Relaxed structures: P4/nmm BiOBr(001) on F-43m ZnS(110)

4 cells of BiOBr(001) on 3 of ZnS(110), with [110] along [001]; the film is strained by +2.6% and −3.3% in the plane and +1.2% along its normal. The learned potential PET-MAD placed the film on the substrate, for up to three pairs of terminations. DFT then relaxed up to 6 Å on each side of the interface, with the rest of the substrate held and the rest of the film rigid, and the same atoms of each slab alone.

The interface (24 Bi, 24 Br, 24 O, 30 S and 30 Zn atoms), relaxed in r2SCAN+rVV10:
132
Lattice="0 5.3705 0 -11.3925 0 0 0 0 56" pbc="T T F"
S -7.597 4.121 6.717
S -3.799 4.121 6.717
S -0.002 4.121 6.717
Zn -9.497 3.067 7.282
Zn -5.699 3.067 7.282
Zn -1.902 3.067 7.282
Zn -11.391 5.366 8.657
Zn -7.593 5.366 8.657
Zn -3.796 5.366 8.657
S -9.493 1.343 8.759
S -5.695 1.343 8.759
S -1.898 1.343 8.759
S -11.391 4.047 10.616
S -7.594 4.047 10.616
S -3.796 4.047 10.616
Zn -9.493 2.696 10.665
Zn -5.695 2.696 10.665
Zn -1.898 2.696 10.665
Zn -7.595 0 12.536
Zn -3.797 0 12.536
Zn 0 0 12.536
S -9.494 1.343 12.536
S -5.696 1.343 12.536
S -1.899 1.343 12.536
Zn -9.494 2.685 14.434
Zn -5.696 2.685 14.434
Zn -1.899 2.685 14.434
S -7.595 4.028 14.434
S -3.797 4.028 14.434
S 0 4.028 14.434
Zn -7.595 0 16.333
Zn -3.797 0 16.333
Zn 0 0 16.333
S -9.494 1.343 16.333
S -5.696 1.343 16.333
S -1.899 1.343 16.333
Zn -9.494 2.685 18.232
Zn -5.696 2.685 18.232
Zn -1.899 2.685 18.232
S -7.595 4.028 18.232
S -3.797 4.028 18.232
S 0 4.028 18.232
Zn -7.596 0.009 20.108
Zn -3.797 0.01 20.106
Zn -0.001 0.011 20.105
S -9.496 1.357 20.144
S -5.696 1.356 20.142
S -1.899 1.361 20.15
S -7.597 4.005 22.001
S -3.8 4.026 22.014
S -0.001 4.033 22.017
Zn -9.499 2.671 22.099
Zn -5.696 2.667 22.098
Zn -1.899 2.689 22.098
Zn -7.603 0.316 23.52
Zn -3.784 0.363 23.513
Zn -0.013 0.372 23.513
S -9.488 1.418 24.035
S -5.707 1.402 24.025
S -1.901 1.467 24.056
Br -7.779 5.143 27.111
Br -10.686 2.499 27.193
Br -4.9 2.507 27.215
Br -2.107 5.123 27.173
Bi -7.791 2.477 28.75
Bi -2.097 2.48 28.749
Bi -10.648 5.156 28.758
Bi -4.938 5.156 28.761
O -9.211 1.133 29.994
O -6.377 1.135 30
O -3.52 1.129 30.015
O -0.669 1.127 30.01
O -9.212 3.819 29.991
O -6.375 3.82 29.996
O -3.518 3.82 30.011
O -0.672 3.82 30.006
Bi -10.642 2.471 31.243
Bi -4.943 2.471 31.245
Bi -7.793 5.165 31.246
Bi -2.096 5.164 31.255
Br -7.793 2.475 32.817
Br -2.096 2.475 32.817
Br -10.641 5.161 32.817
Br -4.944 5.161 32.817
Br -10.643 2.477 35.412
Br -4.947 2.477 35.412
Br -7.795 5.162 35.412
Br -2.099 5.162 35.412
Bi -7.796 2.476 36.98
Bi -2.1 2.476 36.98
Bi -10.644 5.162 36.98
Bi -4.948 5.162 36.98
O -9.221 1.134 38.234
O -6.371 1.133 38.235
O -3.525 1.134 38.234
O -0.675 1.133 38.235
O -9.219 3.818 38.235
O -6.373 3.819 38.234
O -3.523 3.818 38.235
O -0.677 3.819 38.234
Bi -10.64 2.479 39.489
Bi -4.943 2.479 39.489
Bi -7.791 5.164 39.489
Bi -2.095 5.164 39.489
Br -7.793 2.475 41.058
Br -2.096 2.475 41.058
Br -10.641 5.161 41.058
Br -4.944 5.161 41.058
Br -10.643 2.477 43.652
Br -4.947 2.477 43.652
Br -7.795 5.162 43.652
Br -2.099 5.162 43.652
Bi -7.798 2.479 45.209
Bi -2.102 2.479 45.209
Bi -10.646 5.164 45.209
Bi -4.95 5.164 45.209
O -9.221 1.134 46.458
O -6.372 1.135 46.458
O -3.525 1.134 46.458
O -0.676 1.135 46.458
O -9.221 3.82 46.458
O -6.373 3.82 46.458
O -3.524 3.82 46.458
O -0.677 3.82 46.458
Bi -10.644 2.479 47.704
Bi -4.948 2.479 47.704
Bi -7.796 5.164 47.704
Bi -2.1 5.164 47.704
Br -7.794 2.478 49.309
Br -2.098 2.478 49.309
Br -10.642 5.163 49.309
Br -4.946 5.163 49.309

The strained slab of P4/nmm BiOBr(001) alone (24 Bi, 24 Br and 24 O atoms), relaxed in r2SCAN+rVV10:
72
Lattice="0 5.3705 0 -11.3925 0 0 0 0 35.84" pbc="T T F"
Br -10.637 2.471 6.846
Br -4.94 2.472 6.845
Br -7.789 5.158 6.847
Br -2.092 5.156 6.847
Bi -2.096 2.473 8.45
Bi -10.64 5.159 8.45
Bi -4.944 5.159 8.449
Bi -7.792 2.474 8.45
O -9.217 1.129 9.696
O -6.37 1.129 9.698
O -3.521 1.129 9.696
O -0.672 1.13 9.698
O -9.218 3.815 9.698
O -6.368 3.814 9.697
O -3.522 3.815 9.697
O -0.673 3.815 9.696
Bi -10.641 2.474 10.947
Bi -4.945 2.473 10.947
Bi -7.794 5.159 10.946
Bi -2.097 5.16 10.947
Br -7.792 2.472 12.503
Br -2.096 2.472 12.503
Br -10.64 5.157 12.503
Br -4.944 5.157 12.503
Br -10.642 2.473 15.098
Br -4.946 2.473 15.098
Br -7.794 5.158 15.098
Br -2.098 5.158 15.098
Bi -7.795 2.473 16.666
Bi -2.099 2.473 16.666
Bi -10.644 5.158 16.666
Bi -4.947 5.158 16.666
O -9.22 1.13 17.92
O -6.37 1.129 17.921
O -3.524 1.13 17.92
O -0.674 1.129 17.921
O -9.218 3.815 17.921
O -6.372 3.815 17.92
O -3.522 3.815 17.921
O -0.676 3.815 17.92
Bi -10.639 2.475 19.175
Bi -4.942 2.475 19.175
Bi -7.791 5.161 19.175
Bi -2.094 5.161 19.175
Br -7.792 2.472 20.744
Br -2.096 2.472 20.744
Br -10.64 5.157 20.744
Br -4.944 5.157 20.744
Br -10.642 2.473 23.338
Br -4.946 2.473 23.338
Br -7.794 5.158 23.338
Br -2.098 5.158 23.338
Bi -7.797 2.475 24.895
Bi -2.101 2.475 24.895
Bi -10.645 5.161 24.895
Bi -4.949 5.161 24.895
O -9.221 1.131 26.144
O -6.372 1.131 26.144
O -3.524 1.131 26.144
O -0.675 1.131 26.144
O -9.22 3.816 26.144
O -6.372 3.816 26.144
O -3.524 3.816 26.144
O -0.676 3.816 26.144
Bi -10.644 2.475 27.39
Bi -4.947 2.475 27.39
Bi -7.795 5.16 27.39
Bi -2.099 5.16 27.39
Br -7.793 2.474 28.995
Br -2.097 2.474 28.995
Br -10.641 5.16 28.995
Br -4.945 5.16 28.995
